Relaxed structures: amorphous Si80Al20 oxynitride with 20% N

A learned potential made each cell by melting and quenching, and set its density. DFT then relaxed only the atoms.

A cell of the glass (Al6N10O40Si23), relaxed in r2SCAN:
79
Lattice="10.1616 0 0 0 10.1616 0 0 0 10.1616" pbc="T T T"
Si 5.493 5.295 0.012
O 0.102 8.606 0.092
O 3.879 2.404 0.487
O 7.957 8.796 0.679
N 6.877 1.218 0.789
Si 6.553 9.75 0.788
N 1.41 2.064 1.173
O 2.464 5.986 1.197
Si 9.5 9.131 1.398
O 9.449 0.554 1.746
Si 3.047 1.735 1.74
O 3.357 0.101 1.788
O 5.089 5.539 1.757
O 5.841 9.179 2.138
Si 0.094 1.848 2.284
Si 3.48 6.209 2.425
Al 7.228 1.864 2.453
O 8.878 2.877 2.521
O 7.702 5.246 2.5
O 6.121 3.165 2.679
O 3.777 7.781 2.736
Si 4.327 9.313 2.677
Si 6.175 4.729 2.819
O 9.869 8.441 2.805
O 3.441 2.245 3.205
Si 8.871 4.426 3.302
O 0.196 4.9 3.297
N 3.09 5.27 3.735
O 7.178 0.77 3.8
O 0.588 1.754 3.787
O 4.541 10.067 4.154
N 5.751 5.172 4.391
Si 0.159 8.306 4.389
Al 1.374 5.431 4.477
O 1.235 7.162 4.576
Si 6.115 0.217 4.885
Al 3.84 1.766 4.865
O 8.298 4.435 4.857
Si 4.147 5.12 5.035
O 0.635 9.719 5.046
O 9.011 7.829 5.206
Si 0.761 1.158 5.304
N 6.514 8.876 5.548
Si 6.973 5.046 5.582
N 5.494 1.54 5.796
N 2.259 1.705 5.857
O 3.809 3.714 5.92
O 1.393 4.432 5.955
O 4.127 6.387 6.006
Al 5.33 7.59 6.189
O 9.744 1.758 6.288
O 7.029 6.549 6.318
Si 7.844 8.083 6.252
Si 2.287 3.25 6.592
O 6.403 4.069 6.708
Si 6.157 2.479 7.035
O 4.89 8.301 7.635
Si 9.182 2.403 7.692
O 8.324 8.459 7.739
O 9.551 4.036 7.783
N 7.539 2.078 7.964
O 5.124 2.539 8.441
N 2.286 2.973 8.439
O 1.421 5.839 8.812
O 10.052 1.745 8.939
Si 10.096 5.083 8.95
Si 3.787 3.191 9.219
O 9.031 6.221 9.246
Si 4.912 7.989 9.158
Al 8.929 7.942 9.287
N 3.996 4.882 9.465
Al 6.691 2.405 9.604
O 3.421 7.528 9.609
Si 1.019 2.64 9.697
Si 2.725 6.065 9.736
O 5.925 6.766 9.669
O 5.509 9.336 9.802
O 6.536 4.103 10.138
O 0.264 4.027 10.154

A cell of the glass (Al6N10O40Si23), relaxed in r2SCAN:
79
Lattice="10.1616 0 0 0 10.1616 0 0 0 10.1616" pbc="T T T"
Si 3.535 0.416 0.318
Si 6.384 3.573 0.332
N 7.542 9.593 0.431
O 2.151 9.753 0.525
O 7.966 3.763 0.644
Si 1.468 5.51 0.592
O 9.975 5.459 0.71
O 4.756 9.521 0.683
Si 7.938 8.003 0.755
N 2.09 7.025 1.238
Si 6.188 9.574 1.363
O 3.742 1.481 1.54
O 1.926 4.299 1.612
Si 8.858 4.724 1.608
O 9.27 7.944 1.627
O 5.629 3.25 1.747
O 6.597 7.898 1.914
O 6.197 0.681 2.457
Si 4.977 1.961 2.468
N 7.708 5.412 2.8
N 9.71 3.928 2.89
O 9.054 0.14 3.02
Si 1.931 7.283 2.958
Si 1.19 4.32 3.076
Si 9.475 8.743 3.051
O 0.872 8.467 3.333
Si 7.084 6.905 3.352
O 1.384 5.87 3.582
Al 7.722 1.035 3.705
O 3.284 7.718 3.7
Si 8.358 4.158 3.927
O 4.719 2.047 4.02
O 7.589 2.741 4.002
N 8.268 7.919 4.012
O 1.821 3.328 4.188
O 5.817 6.875 4.316
Al 4.401 7.607 4.95
O 7.262 0.091 5.078
O 8.581 4.793 5.402
Si 8.007 8.866 5.398
O 3.911 4.236 5.544
Al 4.653 2.658 5.622
Si 2.405 3.673 5.659
O 9.619 9.048 5.746
O 2.85 2.156 6.382
N 4.362 8.573 6.503
O 1.391 4.46 6.551
O 7.152 8.129 6.566
O 9.786 1.285 6.75
O 2.085 7.167 6.795
O 5.517 2.262 7.01
Si 8.679 4.983 6.997
Si 0.065 9.896 6.96
N 1.767 9.885 7.268
O 9.714 6.214 7.448
Si 2.848 8.459 7.366
Si 5.82 8.606 7.448
O 7.232 5.352 7.589
Al 1.381 5.809 7.613
O 9.269 3.703 7.738
Si 2.391 1.29 7.768
Si 9.803 2.244 8.09
O 9.176 9.275 8.154
N 6.253 10.098 8.162
Si 5.392 1.389 8.342
O 5.639 7.301 8.45
O 1.228 2.168 8.502
Al 9.354 7.52 8.61
N 3.725 1.084 8.862
Si 6.64 6.125 8.9
Al 7.904 0.163 8.984
O 3.164 8.213 8.957
O 8.833 1.593 9.155
O 1.852 5.329 9.215
O 0.686 7.823 9.348
O 6.091 2.26 9.57
N 7.955 6.928 9.652
O 5.907 4.989 9.827
Si 2.024 8.199 10.139

A cell of the glass (Al6N10O40Si23), relaxed in r2SCAN:
79
Lattice="10.1616 0 0 0 10.1616 0 0 0 10.1616" pbc="T T T"
O 0.837 6.911 0.117
O 5.462 9.034 0.294
N 1.906 9.371 0.307
O 3.33 4.398 0.423
O 7.786 0.139 0.635
O 8.239 4.901 0.683
O 2.014 1.947 0.905
Si 4.164 5.696 0.889
N 3.374 7.189 0.989
Si 1.782 7.79 1.089
Al 6.055 0.1 1.336
Si 1.761 0.447 1.478
O 0.519 3.953 1.547
O 4.797 1.172 1.727
Si 9.241 4.579 1.963
O 5.155 5.602 2.177
Al 8.665 9.981 2.202
O 0.204 0.281 2.263
O 1.182 7.942 2.541
O 9.259 5.987 2.696
O 7.081 0.343 2.869
Al 1.596 3.453 2.916
N 2.565 0.445 3.022
O 3.296 3.012 3.003
O 8.611 3.515 3.049
O 5.753 8.166 2.973
Si 3.979 1.563 3.07
O 8.573 8.482 3.26
Al 10.03 7.274 3.411
Si 5.391 6.598 3.477
O 1.606 5.02 3.686
Si 1.088 0.614 3.923
N 0.648 2.218 4.04
Si 7.07 8.227 4.036
Si 6.74 0.848 4.435
N 5.142 1.523 4.402
Si 9.285 2.913 4.442
O 6.82 6.615 4.351
O 4.188 6.444 4.549
N 8.065 1.774 4.953
O 0.667 9.642 4.981
Si 0.98 5.263 5.122
O 0.451 6.878 5.09
O 9.841 4.273 5.349
N 6.789 9.402 5.26
O 4.716 4.07 5.369
Si 4.937 2.521 5.806
Si 3.907 5.397 5.787
O 2.307 5.266 6.127
Al 0.272 8.37 6.167
O 8.741 8.134 6.433
O 3.479 2.163 6.474
Al 7.859 1.651 6.805
O 6.18 2.278 6.797
Si 7.381 8.877 6.85
O 9.579 2.001 7.037
O 4.648 5.873 7.169
O 6.458 7.718 7.644
N 7.668 0.069 7.862
O 2.294 0.383 7.887
Si 2.817 1.906 7.895
N 0.947 8.24 7.901
Si 5.875 6.287 8.106
Si 10.075 2.382 8.499
O 6.94 5.145 8.484
N 1.555 2.895 8.615
O 9.304 6.102 8.589
O 3.589 8.416 8.663
Si 2.129 9.176 8.699
O 8.977 3.489 8.926
Si 10.099 7.433 9.024
O 3.837 2.261 9.143
Si 8.383 4.933 9.239
Si 8.55 10.076 9.294
O 9.758 1.021 9.417
O 9.047 8.55 9.606
O 5.115 6.468 9.674
Si 2.635 3.007 9.99
Si 4.369 8.011 10.005

A cell of the glass (Al6N10O40Si23), relaxed in r2SCAN:
79
Lattice="10.1616 0 0 0 10.1616 0 0 0 10.1616" pbc="T T T"
O 6.556 9.904 0
Si 9.242 3.035 0.127
Si 4.175 4.906 0.164
O 4.499 6.513 0.232
O 0.859 10.105 0.367
O 2.284 7.67 0.522
O 7.558 7.578 0.956
N 4.854 1.221 1.055
Si 3.524 2.275 1.171
N 3.696 4.029 1.572
O 9.357 3.264 1.737
Al 6.347 0.391 1.764
Al 1.341 0.139 1.989
O 0.306 6.733 2.043
Si 1.793 7.382 2.061
O 7.814 1.164 2.311
N 2.41 1.606 2.331
O 6.804 3.818 2.501
Si 7.034 7.787 2.465
O 6.16 9.124 2.674
O 2.718 6.239 2.754
O 1.756 8.82 2.768
Si 8.347 3.824 2.853
O 6.154 6.557 2.981
Si 3.065 4.692 3.113
O 0.142 1.167 3.268
Al 5.937 4.962 3.447
O 8.791 5.252 3.408
Si 9.593 6.666 3.403
N 8.478 7.951 3.488
O 1.741 3.803 3.616
Si 8.659 1.255 3.654
Si 1.547 2.178 3.685
O 8.561 2.841 4.266
N 4.313 4.623 4.251
O 8.018 0.259 4.741
O 0.405 6.623 4.694
Si 8.396 8.83 4.939
O 6.584 4.561 5.192
O 1.544 1.735 5.277
O 9.897 9.08 5.518
Si 5.013 4.658 5.797
O 7.33 8.026 5.88
Al 8.056 4.044 6.025
Si 0.457 6.083 6.235
O 9.41 5.016 6.383
O 1.919 5.506 6.514
O 5.142 6.216 6.529
O 2.346 8.931 6.513
O 4.958 8.784 6.606
Si 6.091 7.628 6.848
Si 0.705 8.908 6.791
Si 1.645 1.505 6.904
N 4.22 3.893 7.097
O 3.258 1.24 7.172
O 0.325 7.39 7.261
O 7.246 3.49 7.435
Al 3.295 5.552 7.514
Si 3.63 8.848 7.499
O 1.35 2.946 7.644
N 0.672 0.263 7.673
Si 4.044 2.423 8.021
O 3.333 7.276 8.193
O 6.609 7.603 8.353
N 5.532 1.774 8.574
Si 6.531 3.224 8.85
Si 1.777 3.518 9.117
O 8.981 9.166 9.069
O 2.781 4.941 9.2
N 4.053 9.342 9.153
Si 10.058 0.167 9.257
O 5.425 4.278 9.523
O 9.391 1.613 9.586
N 3.026 2.458 9.596
Al 7.509 8.434 9.623
Si 5.159 0.485 9.693
O 0.4 3.912 9.838
Si 3.606 7.749 9.794
O 7.727 3.428 9.928

A cell of the glass (Al6N10O40Si23), relaxed in r2SCAN:
79
Lattice="10.1616 0 0 0 10.1616 0 0 0 10.1616" pbc="T T T"
O 7.77 5.804 0.106
Si 2.937 8.523 0.422
O 1.672 9.503 0.546
O 9.534 0.587 0.586
Si 0.072 9.278 0.63
N 5.042 5.576 0.753
O 2.581 6.98 0.759
O 6.514 7.916 0.842
O 5.899 0.545 1
Si 6.534 6.314 1.115
Al 5.068 2.047 1.362
N 2.529 4.357 1.355
Si 3.425 5.792 1.479
O 4.128 8.887 1.453
Si 5.712 9.208 1.502
O 6.223 3.171 2.113
O 10.114 8.565 2.102
O 3.607 1.973 2.291
O 7.081 5.731 2.535
Si 2.569 3.164 2.605
O 3.768 6.268 3.024
O 6.285 9.02 3.017
O 1.182 2.488 3.21
Si 6.689 4.261 3.171
Si 0.377 8.815 3.607
O 1.235 10.13 3.884
O 3.054 3.953 3.958
O 7.463 0.886 4.062
N 8.112 3.697 4.082
Si 3.985 5.206 4.236
O 8.846 8.819 4.204
Si 7.251 9.396 4.201
O 5.537 4.695 4.264
Si 1.199 1.499 4.505
Si 8.46 2.075 4.5
N 0.758 7.582 4.724
N 9.805 1.531 5.298
O 2.509 1.782 5.43
Si 8.484 4.752 5.505
Si 9.417 7.79 5.523
O 3.353 5.889 5.609
N 8.275 6.49 5.622
N 6.626 8.74 5.653
O 5.137 1.008 5.807
Al 2.168 7.281 5.909
O 9.999 4.446 5.997
Si 3.855 1.871 6.389
O 7.396 3.969 6.44
Si 6.903 7.198 6.525
O 3.029 8.654 6.5
Si 6.172 10.148 6.601
N 4.413 3.511 6.71
O 5.789 5.982 6.655
O 9.529 8.882 6.693
Al 9.255 0.486 6.885
O 7.525 0.789 6.894
Si 5.928 4.345 7.042
Al 3.062 4.804 7.165
O 1.49 6.178 7.164
Si 0.427 4.938 7.458
O 3.339 0.934 7.665
Si 3.685 9.483 7.721
O 5.321 9.487 7.791
O 1.619 3.885 7.923
O 7.404 7.525 8.006
O 9.927 1.245 8.247
N 9.294 5.32 8.457
N 6.389 4.258 8.725
O 3.61 4.932 8.869
Al 8.663 7.003 9.059
O 3.349 8.662 9.051
Si 8.069 4.412 9.257
Si 9.882 1.846 9.726
Si 4.97 4.412 9.663
O 8.67 3.023 9.836
Al 2.405 3.581 9.791
O 9.622 8.218 9.767
O 1.134 2.471 10.14
O 4.37 2.93 10.069

A cell of the glass (Al6N10O40Si23), relaxed in r2SCAN:
79
Lattice="10.1616 0 0 0 10.1616 0 0 0 10.1616" pbc="T T T"
O 2.642 4.689 0.001
Si 5.569 7.348 0.144
N 5.478 5.599 0.161
Si 0.803 7.778 0.303
O 9.546 8.517 0.312
Al 2.111 2.898 0.451
O 0.268 3.57 0.504
O 0.426 6.333 0.879
Si 8.893 2.997 0.969
O 7.634 10.034 1.041
N 7.463 3.945 1.396
O 1.802 8.503 1.354
O 5.434 8.099 1.554
O 2.469 1.978 1.814
O 9.159 1.919 2.145
Si 7.941 0.802 2.343
O 6.653 1.762 2.667
Si 6.668 3.392 2.87
Si 4.898 7.836 3.046
Si 2.005 8.202 2.958
O 4.564 6.23 3.097
O 5.107 3.799 3.193
O 1.926 6.662 3.328
O 3.534 8.683 3.334
Si 2.303 2.172 3.39
O 2.484 3.922 3.407
Si 3.918 4.829 3.635
N 8.414 10.083 3.725
O 0.96 1.306 3.836
O 0.825 8.94 3.804
O 6.121 8.34 3.979
O 10.098 5.074 4.141
Si 10.11 0.05 4.281
O 3.486 1.671 4.329
N 7.474 3.961 4.286
Al 1.52 5.64 4.64
Si 7.033 9.493 4.696
Si 9.093 4.112 4.851
O 6.039 0.531 5.083
O 3.38 5.246 5.143
O 9.941 2.842 5.339
Al 4.602 1.28 5.518
Si 6.79 4.602 5.767
O 5.878 5.889 5.858
N 9.858 0.135 6.014
O 7.617 8.841 6.05
O 8.416 4.793 6.313
O 1.261 6.257 6.252
Si 0.132 1.737 6.504
Al 4.223 6.077 6.492
O 6.103 3.452 6.65
O 1.715 1.62 6.781
O 3.602 7.668 6.882
Si 8.907 9.18 6.967
N 4.275 1.711 7.247
O 9.473 7.683 7.268
Si 0.583 6.756 7.583
N 9.392 2.404 7.76
Si 2.808 1.224 7.929
Si 5.604 2.504 7.899
Al 8.975 4.182 7.911
O 3.95 5.108 7.928
O 6.787 1.424 7.987
Si 3.07 8.176 8.325
O 2.883 9.788 8.286
O 0.151 5.292 8.362
Si 8.292 1.398 8.534
N 8.592 9.887 8.51
N 1.501 7.513 8.834
O 7.764 4.617 9.027
O 2.386 2.023 9.227
O 5.564 3.216 9.375
Si 3.972 5.602 9.446
N 4.052 7.376 9.492
O 6.956 7.97 9.68
O 8.289 2.056 9.996
Al 0.883 5.129 9.992
Si 8.133 9.074 9.976
Si 6.584 4.336 10.086
